Relaxed structures from a DFT study of an O vacancy near the interface of amorphous Al2O3 on amorphous In3GaZn2O8

They can include metastable forms and reference structures, such as a clean host or a free molecule. Learned potentials proposed many of the starting structures, and made any amorphous part.

A periodic cell (Al52Ga10In30O157Zn20, charge +2), relaxed in r2SCAN:
269
Lattice="11 0 0 0 11 0 0 0 26.1985" pbc="T T T"
O 7.539 9.477 0.246
O 0.332 10.069 0.208
In 8.235 3.509 0.438
O 5.542 7.164 0.631
In 2.564 3.75 0.661
Zn 6.936 0.237 0.822
Zn 3.594 0.343 0.776
O 9.231 5.177 1.017
Ga 5.736 5.276 1.061
In 3.464 7.453 1.095
In 9.39 9.103 1.097
O 5.989 3.183 1.17
O 1.314 7.73 1.153
O 3.862 5.216 1.434
In 0.097 6.02 1.428
Zn 0.054 2.421 1.634
O 9.188 2.227 1.738
O 3.271 9.675 1.735
O 3.301 2.033 1.922
Zn 1.334 9.71 1.958
O 1.04 3.984 2.276
O 5.864 0.109 2.448
O 9.448 7.485 2.421
O 0.866 0.791 2.582
O 8.859 10.509 2.603
Zn 8.465 5.721 2.725
In 5.338 2.12 2.821
O 6.529 5.632 2.775
O 3.946 7.266 3.162
Zn 4.137 5.189 3.432
Ga 10.333 0.099 3.53
Ga 2.353 1.528 3.478
Zn 8.883 2.713 3.565
O 0.574 6.508 3.63
O 0.244 9.435 3.636
In 4.304 9.457 3.554
O 7.165 1.964 3.973
O 9.446 4.499 4.03
Ga 10.198 7.734 4.133
O 4.709 3.523 4.245
In 7.282 10.699 4.174
O 3.588 0.379 4.282
In 0.651 4.436 4.33
Zn 2.323 7.121 4.281
O 6.157 8.936 4.255
In 6.427 6.892 4.585
O 10.029 1.481 4.662
O 2.657 5.291 4.837
O 1.775 2.567 4.888
O 8.548 7.124 5.035
O 2.975 8.71 5.22
Zn 1.205 9.479 5.349
O 8.836 10.151 5.629
In 6.342 2.868 5.671
O 6.859 4.975 5.707
O 10.863 8.095 5.916
Zn 4.348 0.486 6.051
O 6.404 0.524 6.058
In 8.961 5.002 6.07
In 3.172 3.852 6.152
O 0.101 4.805 6.342
O 5.198 6.931 6.302
In 9.114 1.021 6.535
Zn 1.19 1.561 6.505
O 4.534 2.353 6.649
O 8.159 2.959 6.838
O 1.284 10.633 6.841
In 8.881 8.403 6.876
Zn 0.401 6.548 7.056
In 3.89 8.245 7.113
Zn 5.877 5.463 7.335
O 10.649 1.81 7.583
O 4.328 10.301 7.632
O 2.11 2.866 7.726
O 9.359 6.422 7.675
O 1.796 7.734 7.871
O 7.165 8.786 8.021
O 4.183 4.709 8.091
In 6.441 10.807 8.078
Ga 0.904 9.44 8.155
O 8.354 0.596 8.534
In 3.986 2.56 8.706
O 10.17 9.113 8.751
In 7.798 2.815 8.939
O 5.941 1.759 9.024
In 0.339 3.028 9.027
O 6.835 4.847 8.977
O 4.346 8.006 9.244
Zn 8.648 5.635 9.28
O 9.498 3.923 9.822
Zn 2.271 7.503 9.81
O 1.758 9.666 9.795
In 3.871 10.137 9.791
In 6.53 8.145 9.884
O 3.168 1.129 10.006
In 4.804 5.241 10.041
Ga 10.143 8.09 10.32
O 5.998 10.178 10.259
In 9.195 0.189 10.376
O 10.796 1.457 10.517
O 1.65 3.688 10.462
O 8.49 7.233 10.451
Zn 1.389 0.413 10.61
O 0.505 6.919 10.639
O 4.516 3.314 10.772
Zn 5.965 1.933 11.025
O 7.959 1.852 11.024
O 3.163 6.284 11.076
O 5.999 6.509 11.197
Ga 2.884 2.665 11.544
O 9.889 9.527 11.569
In 1.359 5.297 11.776
O 3.656 9.492 11.9
In 9.394 3.101 11.966
Zn 7.861 6.42 12.171
O 2.059 1.141 12.317
In 4.463 7.494 12.273
Zn 5.504 10.398 12.329
O 5.303 1.228 12.68
O 7.941 4.562 12.656
O 6.185 8.671 12.675
O 2.659 3.981 12.858
O 10.757 4.41 12.959
O 9.961 1.416 13.321
Ga 9.96 8.854 13.322
O 8.617 7.596 13.547
Ga 0.778 1.231 13.584
In 2.459 9.443 13.59
O 0.633 8.153 13.714
O 3.416 7.579 13.997
O 5.518 3.729 14.177
Al 7.21 4.196 14.188
Ga 5.94 1.828 14.279
Zn 3.729 4.335 14.319
Al 0.468 4.138 14.543
In 7.115 8.756 14.495
O 7.707 2.523 14.61
O 1.189 10.741 14.572
O 1.506 5.505 14.747
O 6.519 10.753 14.715
O 1.093 2.553 14.761
O 9.377 9.848 14.842
Al 0.847 7.097 15.124
In 9.074 1.014 15.234
O 7.324 5.606 15.325
O 3.23 9.513 15.646
O 4.087 5.835 15.792
Al 3.741 7.758 15.811
O 10.245 7.207 15.913
O 5.71 7.726 15.857
O 5.238 1.593 16.032
O 2.94 3.59 16.284
Al 5.763 5.851 16.339
Al 8.649 6.447 16.304
Al 9.832 8.954 16.335
Al 1.879 10.479 16.258
Al 6.166 0.123 16.407
O 0.14 4.173 16.403
Al 2.44 5.357 16.437
O 2.039 7.203 16.399
Al 1.158 2.537 16.569
O 8.162 8.225 16.667
O 10.314 1.883 16.773
O 7.88 0.278 16.896
O 2.101 1.094 16.874
O 0.331 9.696 16.939
Al 4.457 2.904 16.976
O 5.679 4.211 17.203
Al 9.689 3.49 17.363
O 8.812 5.088 17.41
O 5.512 9.828 17.375
Al 6.493 8.267 17.487
O 7.975 2.829 17.832
O 6.665 6.419 17.877
O 4.008 7.738 17.872
Al 7.216 4.404 18.094
O 2.346 5.324 18.232
O 2.611 10.213 18.204
Al 7.905 1.191 18.407
Al 4.117 9.402 18.366
O 4.146 2.095 18.492
O 1.357 2.67 18.593
Al 2.515 1.124 18.707
Al 0.856 9.637 18.682
Al 2.683 6.968 18.804
O 6.407 0.605 19.147
O 10.166 3.516 19.13
Al 1.147 4.402 19.209
O 1.319 8.005 19.155
O 6.797 8.546 19.231
O 10.159 9.133 19.271
O 9.307 0.9 19.431
O 0.829 0.283 19.483
Al 10.85 1.868 19.482
O 0.031 5.749 19.455
Al 7.191 6.81 19.674
O 7.478 4.772 19.826
Al 9.407 5.045 19.942
O 8.916 6.824 19.932
Al 10.661 7.458 19.895
Al 5.039 1.585 19.987
O 4.505 9.388 20.142
Al 6.34 9.999 20.312
Al 9.445 10.353 20.291
O 3.302 0.916 20.407
O 3.405 6.748 20.43
O 5.901 6.405 20.836
O 1.889 4.285 20.875
O 5.903 2.861 20.969
O 7.934 10.215 21.077
O 0.466 1.962 21.194
Al 4.777 7.776 21.245
Al 6.093 4.659 21.335
O 5.529 0.398 21.38
Al 0.956 0.242 21.463
O 2.047 9.839 21.513
Al 3.763 10.514 21.484
O 9.8 4.661 21.618
Al 2.937 5.538 21.616
O 0.081 7.468 21.619
O 10.41 10.451 21.726
O 6.121 8.796 21.941
Al 1.367 3.109 22.109
O 4.343 4.612 22.2
Al 6.484 1.691 22.329
Al 1.649 8.183 22.372
Al 0.052 5.789 22.526
O 3.578 8.227 22.546
O 8.148 2.307 22.698
O 1.831 6.313 22.744
Al 7.495 9.58 22.672
O 7.149 4.88 22.827
O 2.763 2.456 23.015
Al 8.787 4.119 22.984
O 0.597 4.066 23.32
O 3.944 10.912 23.293
O 1.015 0.489 23.386
Al 10.402 10.011 23.42
Al 4.131 3.452 23.537
O 8.935 8.913 23.462
O 6.964 0.088 23.552
O 5.564 2.422 23.695
O 9.757 5.899 23.761
O 0.713 8.841 23.849
Al 2.641 0.896 23.885
O 4.943 6.404 24.101
Al 4.093 7.885 24.195
Al 8.557 1.557 24.28
Al 6.506 5.761 24.253
Al 9.19 7.393 24.427
Al 5.369 10.789 24.36
O 9.825 0.338 24.552
O 9.321 3.367 24.606
O 7.497 7.126 24.842
O 5.338 9.079 24.802
Al 0.054 3.849 24.972
O 3.987 3.396 25.317
O 2.767 8.034 25.33
Al 0.512 0.607 25.369
O 2.325 0.613 25.552
Al 5.666 2.585 25.605
O 6.569 4.603 25.591
Al 0.979 8.414 25.621
O 7.445 1.783 25.66
O 5.161 0.761 25.833
O 10.223 7.78 25.793
Al 6.501 8.218 25.839
O 0.433 2.329 25.866
O 1.004 4.955 25.965

A periodic cell (Al52Ga10In30O157Zn20, charge +2), relaxed in r2SCAN:
269
Lattice="11 0 0 0 11 0 0 0 26.1985" pbc="T T T"
O 0.365 10.11 0.198
In 8.298 3.489 0.322
O 7.535 9.439 0.261
In 2.541 3.772 0.593
O 5.572 7.096 0.58
Zn 6.898 0.195 0.837
Zn 3.559 0.388 0.77
Ga 5.742 5.219 1.045
O 9.25 5.182 0.976
In 3.509 7.455 1.095
In 9.401 9.146 1.119
O 5.973 3.179 1.162
O 1.364 7.759 1.181
O 3.86 5.214 1.413
In 0.108 6.064 1.417
Zn 0.047 2.516 1.571
O 9.185 2.268 1.726
O 3.286 9.711 1.723
O 3.303 2.089 1.9
Zn 1.348 9.744 1.944
O 1.032 4.052 2.272
O 9.433 7.508 2.438
O 5.852 0.129 2.475
O 0.862 0.859 2.534
O 8.846 10.565 2.587
Zn 8.459 5.736 2.663
In 5.325 2.146 2.824
O 6.53 5.634 2.765
O 4.005 7.294 3.157
Ga 2.338 1.59 3.435
Zn 4.135 5.216 3.396
Ga 10.338 0.182 3.47
Zn 8.876 2.791 3.531
In 4.331 9.531 3.529
O 0.586 6.583 3.649
O 0.23 9.503 3.61
O 7.168 2.02 3.958
O 9.445 4.568 4.023
Ga 10.191 7.788 4.133
O 4.706 3.566 4.245
In 7.286 10.75 4.171
O 3.588 0.461 4.257
In 0.648 4.506 4.321
Zn 2.355 7.181 4.252
O 6.169 8.981 4.251
O 10.039 1.548 4.626
In 6.415 6.935 4.551
O 1.772 2.632 4.848
O 2.669 5.353 4.823
O 8.537 7.193 5.057
O 3.008 8.777 5.178
Zn 1.222 9.524 5.306
O 8.822 10.219 5.627
In 6.364 2.926 5.66
O 6.848 5.041 5.699
O 10.855 8.191 5.912
Zn 4.327 0.567 6.035
O 6.384 0.581 6.025
In 3.206 3.877 6.077
In 8.962 5.105 6.05
O 0.102 4.885 6.348
O 5.26 7.061 6.344
Zn 1.212 1.596 6.434
In 9.131 1.103 6.487
O 4.56 2.422 6.654
O 8.205 3.043 6.804
O 1.404 10.69 6.781
In 8.855 8.489 6.866
Zn 0.424 6.65 7.024
In 3.93 8.379 7.096
Zn 5.881 5.541 7.324
O 10.711 1.719 7.594
O 4.324 10.407 7.641
O 2.129 2.911 7.652
O 9.399 6.543 7.667
O 1.844 7.874 7.823
In 6.435 10.897 8.047
O 4.219 4.785 8.115
O 7.223 8.9 8.134
Ga 0.962 9.587 8.144
O 8.346 0.697 8.459
In 3.976 2.669 8.709
O 10.211 9.338 8.783
In 7.815 2.879 8.91
In 0.378 3.062 8.942
O 6.904 4.903 8.944
O 5.94 1.869 8.966
Zn 8.692 5.717 9.24
O 4.396 8.196 9.34
O 9.568 3.99 9.727
Zn 2.413 7.656 9.721
O 1.814 9.808 9.793
In 3.929 10.269 9.856
In 4.965 5.238 10.04
O 3.219 1.236 10.073
In 6.614 8.368 10.056
In 9.284 0.21 10.225
O 1.858 3.68 10.291
Ga 10.193 8.214 10.284
O 6.017 10.429 10.262
O 0.6 7.078 10.445
O 8.571 7.319 10.429
O 10.816 1.55 10.498
Zn 1.423 0.52 10.67
O 4.622 3.36 10.835
O 8.004 1.857 10.942
Zn 6.006 1.712 10.955
O 3.24 6.322 10.968
O 6.09 6.552 11.181
In 1.381 5.378 11.335
Ga 3.004 2.709 11.543
O 9.974 9.594 11.582
In 9.466 3.068 11.868
Zn 7.961 6.407 12.088
In 4.496 7.591 12.137
O 3.598 9.556 12.054
O 1.996 1.349 12.354
O 10.997 4.354 12.54
O 6.211 8.763 12.508
O 5.19 1.367 12.694
O 8.119 4.593 12.652
Zn 5.352 10.478 12.789
O 2.669 4.136 12.885
O 9.924 1.434 13.31
Ga 9.927 8.9 13.332
O 8.602 7.618 13.474
Ga 0.725 1.181 13.642
In 2.324 9.163 13.631
Al 1.148 4.019 13.81
O 0.53 8.003 13.796
O 3.508 7.242 13.93
Zn 3.842 5.16 14.042
O 5.495 4.093 14.052
Al 7.269 4.32 14.138
Ga 5.71 2.215 14.208
O 7.544 2.597 14.548
In 7.038 8.582 14.453
O 1.168 10.659 14.522
O 6.245 10.482 14.635
O 1.008 2.604 14.746
O 9.347 9.89 14.825
O 1.263 5.33 14.897
In 8.983 1.137 15.194
Al 0.642 6.925 15.237
O 7.31 5.657 15.336
O 3.096 9.319 15.597
O 5.15 1.627 15.895
Al 3.639 7.605 15.92
O 5.611 7.644 15.862
O 3.986 5.748 15.95
O 10.085 7.187 16.025
Al 1.807 10.401 16.246
Al 6.027 0.096 16.252
Al 9.738 8.969 16.318
O 2.867 3.467 16.386
Al 5.721 5.773 16.352
O 1.923 7.068 16.421
Al 8.491 6.455 16.501
O 10.29 2.027 16.62
Al 1.186 2.561 16.554
Al 2.223 5.16 16.578
O 8.044 8.308 16.632
O 7.736 0.315 16.754
O 1.982 1.02 16.863
O 0.263 9.652 16.943
Al 4.402 2.868 16.988
O 5.686 4.144 17.215
O 0.509 4.191 17.173
O 5.419 9.846 17.341
O 8.813 4.982 17.406
Al 9.779 3.483 17.501
Al 6.402 8.283 17.457
O 6.769 6.402 17.802
O 7.993 2.725 17.869
O 3.98 7.718 17.887
Al 7.236 4.265 18.103
O 2.562 10.143 18.17
Al 7.872 1.077 18.365
O 4.159 1.934 18.445
O 2.492 5.266 18.365
Al 4.085 9.382 18.409
Al 2.475 1.029 18.72
Al 0.812 9.541 18.685
O 1.359 2.476 18.8
Al 2.71 6.908 18.874
Al 1.111 4.312 19.059
O 6.422 0.488 19.19
O 1.319 7.927 19.173
O 6.757 8.495 19.202
O 10.082 3.385 19.291
O 10.131 9.012 19.276
O 9.308 0.756 19.351
O 10.998 5.652 19.49
O 0.785 0.134 19.57
Al 10.841 1.769 19.587
Al 7.188 6.765 19.651
O 7.45 4.703 19.821
Al 10.663 7.359 19.917
Al 5.019 1.46 19.963
Al 9.397 4.968 20.034
O 8.896 6.751 19.962
O 4.506 9.318 20.166
Al 6.348 9.92 20.34
Al 9.457 10.253 20.295
O 3.323 0.78 20.395
O 3.421 6.731 20.492
O 1.848 4.232 20.846
O 5.898 6.346 20.802
O 5.868 2.783 20.918
O 7.948 10.126 21.097
O 0.41 1.847 21.3
Al 6.061 4.598 21.29
Al 4.793 7.704 21.288
O 5.53 0.308 21.425
Al 0.926 0.137 21.498
Al 3.748 10.395 21.538
Al 2.92 5.448 21.581
O 0.1 7.379 21.638
O 2.03 9.763 21.559
O 9.723 4.657 21.742
O 10.385 10.349 21.764
O 6.159 8.706 21.949
Al 1.372 3.051 22.074
O 4.337 4.531 22.165
Al 6.414 1.654 22.265
Al 1.667 8.109 22.398
Al 0.121 5.729 22.569
O 3.616 8.264 22.563
O 8.105 2.122 22.673
Al 7.541 9.461 22.687
O 7.122 4.757 22.789
O 1.908 6.279 22.752
Al 8.677 3.849 22.912
O 2.764 2.36 22.967
O 0.672 4.036 23.292
O 3.932 10.859 23.344
O 0.987 0.373 23.452
Al 4.115 3.373 23.5
O 8.978 8.827 23.505
Al 10.444 9.95 23.47
O 7.017 10.967 23.63
O 5.554 2.338 23.674
Al 2.615 0.848 23.9
O 0.729 8.75 23.878
O 10.12 5.913 24.012
O 5.009 6.396 24.003
Al 8.352 1.225 24.238
Al 6.54 5.695 24.213
Al 4.127 7.851 24.194
Al 5.366 10.736 24.39
O 9.26 3.453 24.547
Al 9.294 7.338 24.504
O 9.785 0.266 24.577
O 7.571 7.031 24.831
O 5.383 9.025 24.803
Al 10.957 4.073 24.895
O 3.992 3.384 25.276
O 2.813 8.025 25.342
Al 0.463 0.692 25.369
O 6.556 4.53 25.547
O 2.288 0.752 25.583
Al 5.663 2.578 25.6
Al 1.017 8.42 25.65
O 7.425 1.733 25.661
O 5.153 0.734 25.843
O 0.336 2.441 25.806
Al 6.559 8.148 25.812
O 10.248 7.816 25.898
O 1.036 5.021 25.96

A periodic cell (Al52Ga10In30O157Zn20, charge +1, net moment 1 μB), relaxed in r2SCAN:
269
Lattice="11 0 0 0 11 0 0 0 26.1985" pbc="T T T"
O 0.362 10.103 0.189
O 7.54 9.45 0.255
In 8.254 3.496 0.366
In 2.536 3.774 0.598
O 5.555 7.115 0.565
Zn 6.922 0.211 0.837
Zn 3.568 0.39 0.775
Ga 5.731 5.238 1.039
O 9.245 5.183 0.952
In 3.497 7.466 1.092
In 9.402 9.141 1.118
O 5.972 3.187 1.157
O 1.355 7.756 1.164
O 3.853 5.223 1.402
In 0.106 6.056 1.416
Zn 0.04 2.501 1.588
O 9.177 2.269 1.733
O 3.282 9.711 1.718
O 3.296 2.093 1.892
Zn 1.346 9.747 1.944
O 1.028 4.047 2.261
O 9.439 7.5 2.422
O 5.855 0.138 2.455
O 0.859 0.853 2.538
O 8.848 10.568 2.575
O 6.535 5.644 2.74
Zn 8.463 5.735 2.66
In 5.321 2.148 2.826
O 3.995 7.296 3.146
Ga 2.339 1.592 3.436
Zn 4.137 5.227 3.396
Ga 10.332 0.169 3.488
Zn 8.876 2.787 3.548
In 4.329 9.53 3.529
O 0.589 6.576 3.626
O 0.228 9.494 3.598
O 7.164 2.023 3.953
O 9.448 4.571 4.009
Ga 10.192 7.775 4.129
O 3.605 0.472 4.24
O 4.709 3.577 4.232
O 6.179 8.978 4.215
In 7.284 10.755 4.171
In 0.652 4.505 4.318
Zn 2.353 7.185 4.26
O 10.04 1.549 4.627
In 6.426 6.937 4.55
O 1.778 2.639 4.843
O 2.667 5.356 4.812
O 8.543 7.193 5.044
O 3.012 8.786 5.168
Zn 1.22 9.519 5.303
O 8.837 10.22 5.607
In 6.358 2.928 5.661
O 6.848 5.044 5.685
O 10.866 8.176 5.893
Zn 4.322 0.567 6.035
O 6.381 0.579 6.018
In 8.962 5.099 6.048
In 3.204 3.906 6.098
O 0.105 4.887 6.335
O 5.245 7.058 6.32
Zn 1.222 1.602 6.434
In 9.131 1.099 6.498
O 4.548 2.424 6.639
O 8.204 3.046 6.793
O 1.404 10.693 6.768
In 8.873 8.497 6.876
Zn 0.422 6.647 7.037
In 3.934 8.382 7.101
Zn 5.888 5.557 7.318
O 10.716 1.729 7.58
O 4.319 10.414 7.639
O 2.121 2.924 7.652
O 9.393 6.533 7.652
O 1.854 7.87 7.81
O 4.216 4.787 8.095
O 7.207 8.905 8.11
Ga 0.962 9.583 8.132
In 6.431 10.907 8.053
O 8.342 0.715 8.471
In 3.966 2.669 8.704
O 10.212 9.284 8.728
In 7.807 2.891 8.906
In 0.362 3.062 8.946
O 6.898 4.916 8.934
O 5.927 1.878 8.956
Zn 8.69 5.731 9.242
O 4.391 8.2 9.34
O 9.561 4.004 9.728
Zn 2.414 7.655 9.716
O 1.801 9.814 9.785
In 3.914 10.277 9.857
In 4.962 5.248 10.03
O 3.192 1.244 10.07
In 6.626 8.384 10.052
In 9.203 0.221 10.298
O 1.846 3.676 10.295
Ga 10.201 8.226 10.274
O 6.002 10.443 10.274
O 0.606 7.077 10.43
O 8.579 7.325 10.432
O 10.77 1.56 10.502
Zn 1.377 0.521 10.656
O 4.61 3.366 10.829
Zn 5.98 1.751 10.958
O 7.964 1.907 10.96
O 3.242 6.318 10.972
O 6.094 6.553 11.186
In 1.374 5.381 11.328
Ga 2.99 2.7 11.536
O 10.021 9.583 11.6
In 9.467 3.088 11.861
Zn 7.955 6.411 12.084
In 4.498 7.597 12.13
O 3.597 9.56 12.058
O 1.973 1.341 12.345
O 6.216 8.77 12.512
O -0.001 4.362 12.553
O 5.166 1.377 12.705
O 8.125 4.601 12.671
Zn 5.364 10.489 12.762
O 2.676 4.124 12.89
O 9.908 1.431 13.311
Ga 9.935 8.876 13.335
O 8.603 7.601 13.494
Ga 0.709 1.173 13.634
In 2.319 9.166 13.628
Al 1.157 4.016 13.81
O 0.54 7.991 13.825
O 3.519 7.242 13.94
Zn 3.85 5.174 14.021
O 5.495 4.097 14.072
Al 7.271 4.315 14.147
Ga 5.7 2.216 14.216
In 7.038 8.587 14.447
O 1.165 10.663 14.532
O 7.534 2.592 14.565
O 6.25 10.489 14.636
O 1.006 2.597 14.742
O 9.347 9.876 14.832
O 1.274 5.317 14.912
In 8.974 1.123 15.189
Al 0.65 6.911 15.253
O 7.316 5.639 15.361
O 3.087 9.312 15.607
O 5.145 1.621 15.908
Al 3.641 7.598 15.914
O 5.614 7.635 15.869
O 3.986 5.739 15.955
O 10.092 7.173 16.043
Al 1.799 10.399 16.247
Al 6.027 0.092 16.253
Al 9.739 8.957 16.32
O 2.864 3.453 16.398
Al 5.719 5.763 16.355
O 1.929 7.057 16.441
Al 1.178 2.554 16.544
Al 8.496 6.448 16.51
O 10.283 2.021 16.619
Al 2.237 5.151 16.58
O 8.05 8.295 16.649
O 7.734 0.31 16.761
O 1.968 1.015 16.879
Al 4.399 2.858 17
O 0.26 9.644 16.952
O 5.678 4.136 17.23
O 0.506 4.176 17.181
O 5.419 9.84 17.343
O 8.816 4.983 17.433
Al 9.773 3.474 17.502
Al 6.401 8.275 17.458
O 6.759 6.391 17.816
O 7.988 2.725 17.873
O 3.981 7.712 17.893
Al 7.229 4.265 18.11
O 2.559 10.142 18.185
Al 7.866 1.076 18.367
O 2.494 5.255 18.373
Al 4.082 9.377 18.406
O 4.152 1.929 18.46
Al 2.469 1.028 18.73
Al 0.81 9.538 18.692
O 1.359 2.474 18.826
Al 2.705 6.904 18.871
Al 1.106 4.306 19.058
O 6.416 0.489 19.191
O 1.316 7.923 19.18
O 6.752 8.492 19.205
O 10.077 3.38 19.292
O 10.13 9.01 19.286
O 9.304 0.756 19.352
O 10.994 5.652 19.479
O 0.776 0.131 19.579
Al 10.836 1.768 19.595
Al 7.18 6.763 19.654
O 7.444 4.694 19.831
Al 10.658 7.355 19.917
Al 5.014 1.457 19.978
Al 9.393 4.966 20.015
O 8.89 6.747 19.957
O 4.5 9.314 20.166
Al 6.341 9.919 20.337
Al 9.454 10.255 20.298
O 3.309 0.779 20.411
O 3.411 6.731 20.498
O 5.891 6.342 20.805
O 5.862 2.773 20.937
O 1.833 4.239 20.859
O 7.942 10.132 21.092
O 0.4 1.845 21.31
Al 6.059 4.59 21.293
Al 4.79 7.703 21.29
O 5.52 0.3 21.42
Al 0.923 0.136 21.504
Al 3.741 10.387 21.54
Al 2.91 5.452 21.59
O 0.087 7.371 21.642
O 2.019 9.756 21.557
O 9.73 4.658 21.722
O 10.378 10.353 21.769
O 6.158 8.71 21.951
Al 1.361 3.052 22.08
O 4.331 4.534 22.167
Al 6.429 1.623 22.285
Al 1.654 8.108 22.398
O 8.112 2.158 22.64
Al 0.102 5.722 22.574
O 3.609 8.272 22.559
Al 7.527 9.496 22.692
O 7.122 4.777 22.792
O 1.892 6.277 22.764
Al 8.681 3.883 22.903
O 2.756 2.368 22.974
O 0.645 4.027 23.302
O 3.93 10.865 23.342
O 0.993 0.372 23.452
Al 4.115 3.374 23.499
O 8.959 8.842 23.51
Al 10.425 9.958 23.475
O 7.008 0.023 23.597
O 5.554 2.345 23.675
Al 2.617 0.853 23.902
O 0.711 8.751 23.872
O 10.037 5.879 23.986
O 4.998 6.414 23.99
Al 6.528 5.713 24.212
Al 4.128 7.874 24.192
Al 8.433 1.372 24.25
Al 5.376 10.763 24.382
O 9.246 3.356 24.534
Al 9.273 7.34 24.496
O 9.79 0.292 24.574
O 7.554 7.045 24.833
O 5.39 9.047 24.791
Al 10.947 4.019 24.913
O 3.986 3.39 25.274
O 2.809 8.043 25.332
Al 0.471 0.679 25.372
O 6.547 4.547 25.543
O 2.292 0.747 25.584
Al 5.654 2.579 25.599
Al 1.01 8.421 25.643
O 7.421 1.747 25.664
O 5.149 0.746 25.839
O 0.335 2.422 25.817
Al 6.553 8.168 25.813
O 1.015 5.007 25.948
O 10.241 7.812 25.879
